Relaxed structures from a DFT study of C at the coincidence interface of Ir(111) with Al-terminated α-Al2O3(0001)

They can include metastable forms and reference structures, such as a clean host or a free molecule. Learned potentials proposed many of the starting structures, and made any amorphous part.

A slab (Al32CIr72O48), relaxed in r2SCAN with the first 28 atoms held:
153
Lattice="8.1561 4.7089 0 -8.1561 4.7089 0 0 0 33.25" pbc="T T F"
O 1.308 0.858 13.185
O 0.092 3.149 13.185
O 2.684 3.057 13.185
O -2.77 3.213 13.185
O 5.386 3.213 13.185
O -1.394 5.411 13.185
O 6.762 5.411 13.185
O -3.986 5.504 13.185
O 4.17 5.504 13.185
O 1.308 5.567 13.185
O 2.684 7.766 13.185
O 0.092 7.858 13.185
Al -1.357 2.355 13.699
Al -5.436 4.709 13.699
Al 2.721 4.709 13.699
Al -1.357 7.064 13.699
Ir 1.307 0.819 15.738
Ir 2.719 3.075 15.738
Ir -2.771 3.173 15.738
Ir 0.058 3.17 15.738
Ir 5.385 3.173 15.738
Ir -1.359 5.43 15.738
Ir 6.797 5.43 15.738
Ir -4.02 5.525 15.738
Ir 1.307 5.528 15.738
Ir 4.136 5.525 15.738
Ir 2.719 7.784 15.738
Ir 0.058 7.879 15.738
Al 0.002 0 6.497
Al -4.076 2.355 6.497
Al 4.08 2.355 6.497
Al 0.002 4.709 6.497
O 2.613 1.553 6.673
O 0.041 1.671 6.673
O 1.429 3.84 6.673
O -1.465 3.908 6.673
O 6.691 3.908 6.673
O -4.037 4.026 6.673
O 4.12 4.026 6.673
O -2.649 6.194 6.673
O 5.507 6.194 6.673
O 2.613 6.262 6.673
O 0.041 6.38 6.673
O 1.429 8.549 6.673
Al -1.357 2.355 7.565
Al -5.435 4.709 7.565
Al 2.721 4.709 7.565
Al -1.357 7.064 7.565
Al 1.361 2.355 7.829
Al -2.717 4.709 7.829
Al 5.439 4.709 7.829
Al 1.361 7.064 7.829
O -1.354 0.888 8.834
O -2.629 3.085 8.834
O -0.089 3.091 8.834
O -5.432 3.243 8.834
O 2.724 3.243 8.834
O -6.707 5.439 8.834
O -4.167 5.445 8.834
O 1.449 5.44 8.834
O 3.989 5.445 8.834
O -1.354 5.597 8.834
O -2.629 7.794 8.834
O -0.089 7.8 8.834
Al 0.002 0 9.714
Al -4.076 2.355 9.714
Al 4.08 2.355 9.714
Al 0.002 4.709 9.714
Al -1.357 2.355 10.163
Al -5.435 4.709 10.163
Al 2.721 4.709 10.163
Al -1.357 7.064 10.163
O 0.007 1.463 11.034
O 2.812 1.628 11.034
O -4.072 3.817 11.034
O 4.085 3.817 11.034
O -1.266 3.982 11.034
O 1.266 3.974 11.034
O 6.89 3.982 11.033
O 0.007 6.171 11.034
O -2.812 6.329 11.034
O 2.812 6.337 11.034
O 5.344 6.329 11.034
O 1.266 8.683 11.034
Al 1.361 2.355 12.015
Al -2.717 4.709 12.015
Al 5.44 4.71 12.015
Al 1.361 7.064 12.015
Al 0.002 0 12.284
Al -4.076 2.355 12.284
Al 4.08 2.355 12.284
Al 0.002 4.709 12.284
Ir -4.076 2.354 17.947
Ir -1.358 2.355 17.917
Ir -8.153 4.707 17.949
Ir -5.436 4.708 17.915
Ir 0.002 4.709 17.947
Ir 2.719 4.708 17.915
Ir -4.077 7.062 17.947
Ir -1.358 7.064 17.915
Ir 1.361 2.355 17.955
Ir -2.718 4.71 17.955
Ir 5.437 4.708 17.958
Ir 1.362 7.063 17.955
Ir -2.715 1.57 20.135
Ir 0.001 1.57 20.135
Ir -6.793 3.924 20.137
Ir -4.073 3.922 20.137
Ir -1.357 3.926 20.137
Ir 1.357 3.923 20.137
Ir 4.078 3.923 20.137
Ir 6.8 3.926 20.136
Ir -5.439 6.276 20.137
Ir -2.716 6.284 20.136
Ir 0.001 6.284 20.136
Ir 2.726 6.276 20.137
Ir -1.355 0.786 22.375
Ir 1.362 0.789 22.378
Ir -5.443 3.146 22.357
Ir -2.719 3.137 22.379
Ir 0.006 3.138 22.378
Ir 2.731 3.145 22.358
Ir -4.075 5.495 22.371
Ir -1.355 5.484 22.357
Ir 1.362 5.495 22.371
Ir 4.082 5.498 22.379
Ir -2.713 7.848 22.378
Ir -0.001 7.848 22.379
Ir -0.003 0.005 24.583
Ir -1.356 2.348 24.579
Ir -4.073 2.354 24.576
Ir 1.358 2.353 24.577
Ir -5.44 4.713 24.573
Ir -2.715 4.704 24.578
Ir 0.003 4.704 24.577
Ir 2.726 4.714 24.573
Ir 5.447 4.714 24.584
Ir -4.069 7.066 24.576
Ir -1.357 7.067 24.572
Ir 1.357 7.067 24.578
Ir 2.721 1.572 26.748
Ir -6.743 3.896 26.746
Ir -4.077 3.925 26.748
Ir 1.364 3.924 26.748
Ir 4.028 3.895 26.746
Ir -1.357 3.982 26.747
Ir -2.716 6.28 26.747
Ir 0.002 6.278 26.748
Ir 2.722 6.279 26.747
Ir -2.797 1.619 26.875
Ir 0.083 1.616 26.872
Ir -1.355 8.539 26.875
C -1.359 0.785 27.839

A slab (Al32CIr72O48), relaxed in r2SCAN with the first 28 atoms held:
153
Lattice="8.1561 4.7089 0 -8.1561 4.7089 0 0 0 33.25" pbc="T T F"
O 1.308 0.858 13.185
O 0.092 3.149 13.185
O 2.684 3.057 13.185
O -2.77 3.213 13.185
O 5.386 3.213 13.185
O -1.394 5.411 13.185
O 6.762 5.411 13.185
O -3.986 5.504 13.185
O 4.17 5.504 13.185
O 1.308 5.567 13.185
O 2.684 7.766 13.185
O 0.092 7.858 13.185
Al -1.357 2.355 13.699
Al -5.436 4.709 13.699
Al 2.721 4.709 13.699
Al -1.357 7.064 13.699
Ir 1.307 0.819 15.738
Ir 2.719 3.075 15.738
Ir -2.771 3.173 15.738
Ir 0.058 3.17 15.738
Ir 5.385 3.173 15.738
Ir -1.359 5.43 15.738
Ir 6.797 5.43 15.738
Ir -4.02 5.525 15.738
Ir 1.307 5.528 15.738
Ir 4.136 5.525 15.738
Ir 2.719 7.784 15.738
Ir 0.058 7.879 15.738
C 2.641 1.548 5.199
Al -3.878 7.157 5.974
Al -8.119 4.716 6.409
Al 0.025 4.691 6.504
O -5.433 6.242 6.533
Al 4.087 7.048 6.489
O 6.725 3.908 6.641
O 0.086 1.661 6.74
O 1.442 3.785 6.699
O -1.449 3.897 6.673
O -4.043 4.017 6.671
O 4.148 3.991 6.683
O -2.638 6.209 6.661
O 2.624 6.237 6.676
O 5.521 6.182 6.657
O 0.057 6.366 6.67
O 1.452 8.555 6.692
Al -1.369 2.344 7.574
Al -5.421 4.647 7.634
Al 2.752 4.669 7.561
Al -1.349 7.064 7.562
Al -2.714 4.729 7.804
Al 5.452 4.689 7.827
Al 1.363 7.038 7.834
Al 1.297 2.39 7.968
O -1.354 0.889 8.836
O -2.639 3.083 8.822
O -5.436 3.225 8.848
O 2.716 3.218 8.831
O -4.183 5.441 8.806
O 1.449 5.418 8.83
O 3.992 5.428 8.829
O -6.681 5.452 8.827
O -1.355 5.597 8.825
O -2.6 7.798 8.839
O -0.077 7.796 8.829
O -0.116 3.104 8.869
Al -0.009 4.729 9.737
Al 4.086 7.049 9.72
Al -4.059 7.061 9.685
Al 0 9.412 9.714
Al -1.366 2.356 10.181
Al -5.425 4.709 10.203
Al 2.718 4.706 10.172
Al -1.36 7.071 10.165
O 0.011 1.462 11.026
O 2.813 1.629 11.031
O -4.065 3.814 11.033
O 4.087 3.814 11.024
O -1.271 3.986 11.038
O 1.263 3.974 11.034
O 6.894 3.985 11.033
O 0.005 6.174 11.031
O -2.815 6.324 11.021
O 2.812 6.335 11.031
O 5.341 6.326 11.033
O 1.267 8.684 11.029
Al 1.362 2.355 12.028
Al -2.716 4.711 12.028
Al 5.439 4.706 12.024
Al 1.361 7.063 12.027
Al 0.001 0.001 12.29
Al -4.076 2.354 12.293
Al 4.08 2.356 12.281
Al 0.002 4.708 12.296
Ir -4.077 2.354 17.949
Ir -1.359 2.354 17.916
Ir -8.155 4.709 17.949
Ir -5.437 4.709 17.916
Ir 0.001 4.709 17.949
Ir 2.719 4.709 17.916
Ir -4.077 7.063 17.949
Ir -1.359 7.063 17.916
Ir 1.36 2.355 17.957
Ir -2.718 4.709 17.957
Ir 5.438 4.709 17.957
Ir 1.36 7.064 17.957
Ir -2.717 1.571 20.137
Ir 0.001 1.57 20.137
Ir -6.795 3.925 20.137
Ir -4.077 3.925 20.137
Ir -1.357 3.924 20.137
Ir 1.361 3.925 20.137
Ir 4.079 3.925 20.137
Ir -5.435 6.278 20.137
Ir -2.717 6.28 20.137
Ir 0.001 6.279 20.137
Ir 2.721 6.278 20.137
Ir -1.357 8.633 20.137
Ir -1.357 0.785 22.374
Ir 1.361 0.786 22.374
Ir -5.435 3.14 22.374
Ir -2.716 3.14 22.374
Ir 0.003 3.14 22.374
Ir 2.721 3.14 22.374
Ir 5.44 3.14 22.374
Ir -4.075 5.495 22.375
Ir -1.357 5.494 22.374
Ir 1.361 5.495 22.374
Ir 4.081 5.495 22.375
Ir 0.002 7.849 22.374
Ir 0.002 0.001 24.583
Ir -4.076 2.355 24.583
Ir -1.357 2.355 24.579
Ir 1.362 2.355 24.585
Ir 4.08 2.355 24.583
Ir -5.435 4.71 24.579
Ir -2.716 4.71 24.585
Ir 0.002 4.71 24.583
Ir 2.721 4.71 24.579
Ir 5.44 4.71 24.585
Ir -1.357 7.064 24.579
Ir 1.362 7.064 24.585
Ir -2.715 1.571 26.753
Ir 0.001 1.571 26.753
Ir -6.793 3.926 26.753
Ir -4.077 3.925 26.753
Ir -1.357 3.924 26.753
Ir 1.363 3.926 26.753
Ir 4.079 3.925 26.753
Ir -5.435 6.278 26.753
Ir -2.715 6.28 26.753
Ir 0.001 6.279 26.753
Ir 2.721 6.278 26.753
Ir -1.357 8.633 26.753

A slab (Al32CIr72O48), relaxed in r2SCAN with the first 28 atoms held:
153
Lattice="8.1561 4.7089 0 -8.1561 4.7089 0 0 0 33.25" pbc="T T F"
O 1.308 0.858 13.185
O 0.092 3.149 13.185
O 2.684 3.057 13.185
O -2.77 3.213 13.185
O 5.386 3.213 13.185
O -1.394 5.411 13.185
O 6.762 5.411 13.185
O -3.986 5.504 13.185
O 4.17 5.504 13.185
O 1.308 5.567 13.185
O 2.684 7.766 13.185
O 0.092 7.858 13.185
Al -1.357 2.355 13.699
Al -5.436 4.709 13.699
Al 2.721 4.709 13.699
Al -1.357 7.064 13.699
Ir 1.307 0.819 15.738
Ir 2.719 3.075 15.738
Ir -2.771 3.173 15.738
Ir 0.058 3.17 15.738
Ir 5.385 3.173 15.738
Ir -1.359 5.43 15.738
Ir 6.797 5.43 15.738
Ir -4.02 5.525 15.738
Ir 1.307 5.528 15.738
Ir 4.136 5.525 15.738
Ir 2.719 7.784 15.738
Ir 0.058 7.879 15.738
Al 0.002 0 6.496
Al -4.076 2.355 6.496
Al 4.08 2.355 6.496
Al 0.002 4.709 6.496
O 2.613 1.553 6.672
O 0.041 1.671 6.672
O 1.429 3.84 6.672
O -1.465 3.908 6.672
O 6.691 3.908 6.672
O -4.037 4.026 6.672
O 4.119 4.026 6.672
O -2.649 6.194 6.672
O 5.507 6.194 6.672
O 2.613 6.262 6.672
O 0.041 6.38 6.672
O 1.429 8.549 6.672
Al -1.357 2.355 7.565
Al -5.435 4.709 7.565
Al 2.721 4.709 7.565
Al -1.357 7.064 7.565
Al 1.361 2.355 7.828
Al -2.717 4.709 7.828
Al 5.439 4.709 7.828
Al 1.361 7.064 7.828
O -1.354 0.888 8.833
O -2.629 3.085 8.833
O -0.089 3.091 8.833
O -5.432 3.243 8.833
O 2.724 3.243 8.833
O -6.707 5.439 8.833
O -4.167 5.445 8.833
O 1.449 5.439 8.833
O 3.989 5.445 8.833
O -1.354 5.597 8.833
O -2.629 7.794 8.833
O -0.089 7.8 8.833
Al 0.002 0 9.714
Al -4.076 2.355 9.714
Al 4.08 2.355 9.714
Al 0.002 4.709 9.714
Al -1.357 2.355 10.163
Al -5.435 4.709 10.163
Al 2.721 4.709 10.163
Al -1.357 7.064 10.163
O 0.006 1.463 11.033
O 2.811 1.628 11.033
O -4.072 3.817 11.034
O 4.085 3.817 11.033
O -1.267 3.982 11.033
O 1.266 3.974 11.033
O 6.889 3.982 11.033
O 0.007 6.171 11.033
O -2.812 6.329 11.033
O 2.811 6.337 11.033
O 5.344 6.329 11.033
O 1.266 8.683 11.033
Al 1.361 2.355 12.015
Al -2.717 4.709 12.015
Al 5.439 4.709 12.015
Al 1.361 7.064 12.015
Al -4.076 2.355 12.284
Al 4.08 2.355 12.284
Al -8.154 4.709 12.284
Al 0.002 4.709 12.284
Ir -1.362 2.354 17.917
Ir 4.077 2.354 17.949
Ir -5.44 4.707 17.915
Ir -0.001 4.709 17.947
Ir 2.717 4.708 17.915
Ir 8.153 4.708 17.947
Ir -1.362 7.064 17.915
Ir 4.077 7.062 17.947
Ir 1.356 2.354 17.955
Ir -2.722 4.71 17.955
Ir 5.436 4.708 17.956
Ir 1.356 7.063 17.957
Ir -0.004 1.568 20.14
Ir 2.723 1.572 20.126
Ir -4.081 3.923 20.136
Ir -1.361 3.915 20.126
Ir 1.356 3.924 20.135
Ir 4.076 3.924 20.14
Ir 6.796 3.923 20.141
Ir -2.721 6.28 20.14
Ir -0.004 6.28 20.14
Ir 2.711 6.281 20.126
Ir 5.435 6.277 20.14
Ir 1.355 8.634 20.14
Ir 1.38 0.799 22.34
Ir -1.363 5.463 22.339
Ir 4.049 5.509 22.34
Ir -1.363 0.793 22.368
Ir -5.444 3.145 22.383
Ir -2.726 3.133 22.383
Ir 0.001 3.133 22.383
Ir 2.719 3.144 22.384
Ir 5.426 3.135 22.367
Ir -4.074 5.494 22.384
Ir 1.348 5.493 22.383
Ir 0.004 7.843 22.368
Ir 0.059 0.036 24.58
Ir 4.063 2.348 24.619
Ir -1.363 2.365 24.615
Ir 1.357 2.353 24.593
Ir -5.441 4.712 24.587
Ir -2.722 4.708 24.595
Ir -0.006 4.708 24.592
Ir 2.713 4.71 24.588
Ir 5.369 4.744 24.579
Ir -1.364 6.991 24.576
Ir 1.365 7.058 24.621
Ir 4.072 7.062 24.591
C 6.792 3.924 25.644
Ir -2.719 1.583 26.813
Ir -0.01 1.584 26.814
Ir 2.708 1.564 26.77
Ir -4.082 3.924 26.777
Ir -1.364 3.926 26.768
Ir 1.356 3.925 26.777
Ir 4.064 3.913 26.815
Ir -2.736 6.276 26.815
Ir 0.008 6.275 26.812
Ir 2.719 6.274 26.769
Ir 1.365 8.622 26.814
Ir -1.367 8.627 27.458

A slab (Al32Ir72O48), relaxed in r2SCAN with the first 28 atoms held:
152
Lattice="8.1561 4.7089 0 -8.1561 4.7089 0 0 0 33.25" pbc="T T F"
O 1.308 0.858 13.185
O 0.092 3.149 13.185
O 2.684 3.057 13.185
O -2.77 3.213 13.185
O 5.386 3.213 13.185
O -1.394 5.411 13.185
O 6.762 5.411 13.185
O -3.986 5.504 13.185
O 4.17 5.504 13.185
O 1.308 5.567 13.185
O 2.684 7.766 13.185
O 0.092 7.858 13.185
Al -1.357 2.355 13.699
Al -5.436 4.709 13.699
Al 2.721 4.709 13.699
Al -1.357 7.064 13.699
Ir 1.307 0.819 15.738
Ir 2.719 3.075 15.738
Ir -2.771 3.173 15.738
Ir 0.058 3.17 15.738
Ir 5.385 3.173 15.738
Ir -1.359 5.43 15.738
Ir 6.797 5.43 15.738
Ir -4.02 5.525 15.738
Ir 1.307 5.528 15.738
Ir 4.136 5.525 15.738
Ir 2.719 7.784 15.738
Ir 0.058 7.879 15.738
Al 0.002 0 6.495
Al -4.076 2.355 6.495
Al 4.08 2.355 6.495
Al 0.002 4.709 6.495
O 2.613 1.553 6.671
O 0.041 1.671 6.671
O 1.429 3.839 6.671
O -1.465 3.908 6.671
O 6.691 3.908 6.671
O -4.037 4.026 6.671
O 4.119 4.026 6.671
O -2.649 6.194 6.671
O 5.507 6.194 6.671
O 2.613 6.262 6.671
O 0.041 6.38 6.671
O 1.429 8.549 6.671
Al -1.358 2.355 7.564
Al -5.436 4.709 7.564
Al 2.72 4.709 7.564
Al -1.358 7.064 7.564
Al 1.361 2.355 7.827
Al -2.717 4.709 7.827
Al 5.439 4.709 7.827
Al 1.361 7.064 7.827
O -1.354 0.888 8.832
O -2.629 3.085 8.832
O -0.089 3.091 8.832
O -5.432 3.243 8.832
O 2.724 3.243 8.832
O -6.707 5.439 8.833
O -4.167 5.445 8.832
O 1.449 5.439 8.833
O 3.989 5.445 8.832
O -1.354 5.597 8.832
O -2.629 7.794 8.832
O -0.089 7.8 8.832
Al 0.002 0 9.714
Al -4.076 2.355 9.714
Al 4.08 2.355 9.714
Al 0.002 4.709 9.714
Al -1.357 2.355 10.162
Al -5.435 4.709 10.162
Al 2.721 4.709 10.162
Al -1.357 7.064 10.162
O 0.006 1.462 11.034
O 2.811 1.628 11.033
O -4.072 3.817 11.034
O 4.084 3.817 11.034
O -1.267 3.982 11.033
O 1.266 3.974 11.033
O 6.889 3.982 11.033
O 0.006 6.171 11.034
O -2.812 6.329 11.033
O 2.812 6.337 11.033
O 5.344 6.329 11.033
O 1.266 8.683 11.033
Al 1.361 2.355 12.015
Al -2.717 4.709 12.015
Al 5.439 4.709 12.015
Al 1.361 7.064 12.015
Al 0.002 0 12.284
Al -4.076 2.355 12.284
Al 4.08 2.355 12.284
Al 0.002 4.709 12.284
Ir -4.077 2.354 17.948
Ir -1.359 2.354 17.916
Ir -8.155 4.709 17.948
Ir -5.437 4.709 17.916
Ir 0.001 4.709 17.948
Ir 2.719 4.709 17.916
Ir -4.077 7.063 17.948
Ir -1.359 7.063 17.916
Ir 1.36 2.355 17.956
Ir -2.718 4.709 17.956
Ir 5.438 4.709 17.956
Ir 1.36 7.064 17.956
Ir -2.717 1.571 20.136
Ir 0.001 1.57 20.137
Ir -6.795 3.925 20.136
Ir -4.077 3.925 20.137
Ir -1.357 3.924 20.137
Ir 1.361 3.925 20.136
Ir 4.079 3.925 20.137
Ir -5.435 6.278 20.137
Ir -2.717 6.279 20.136
Ir 0.001 6.279 20.137
Ir 2.721 6.278 20.137
Ir -1.357 8.633 20.137
Ir -1.357 0.785 22.374
Ir 1.361 0.786 22.374
Ir -5.435 3.14 22.374
Ir -2.717 3.14 22.374
Ir 0.002 3.14 22.374
Ir 2.721 3.14 22.374
Ir 5.439 3.14 22.374
Ir -4.076 5.495 22.374
Ir -1.357 5.494 22.374
Ir 1.361 5.495 22.374
Ir 4.08 5.495 22.374
Ir 0.002 7.849 22.374
Ir 0.002 0.001 24.583
Ir -4.076 2.355 24.583
Ir -1.357 2.355 24.579
Ir 1.361 2.355 24.584
Ir 4.08 2.355 24.583
Ir -5.435 4.71 24.579
Ir -2.717 4.71 24.584
Ir 0.002 4.71 24.583
Ir 2.721 4.71 24.579
Ir 5.44 4.71 24.584
Ir -1.357 7.064 24.579
Ir 1.361 7.064 24.584
Ir -2.716 1.571 26.753
Ir 0.002 1.57 26.753
Ir -6.794 3.926 26.753
Ir -4.077 3.925 26.753
Ir -1.357 3.924 26.753
Ir 1.362 3.926 26.753
Ir 4.079 3.925 26.753
Ir -5.435 6.278 26.753
Ir -2.716 6.28 26.753
Ir 0.001 6.279 26.753
Ir 2.721 6.278 26.753
Ir -1.357 8.633 26.753
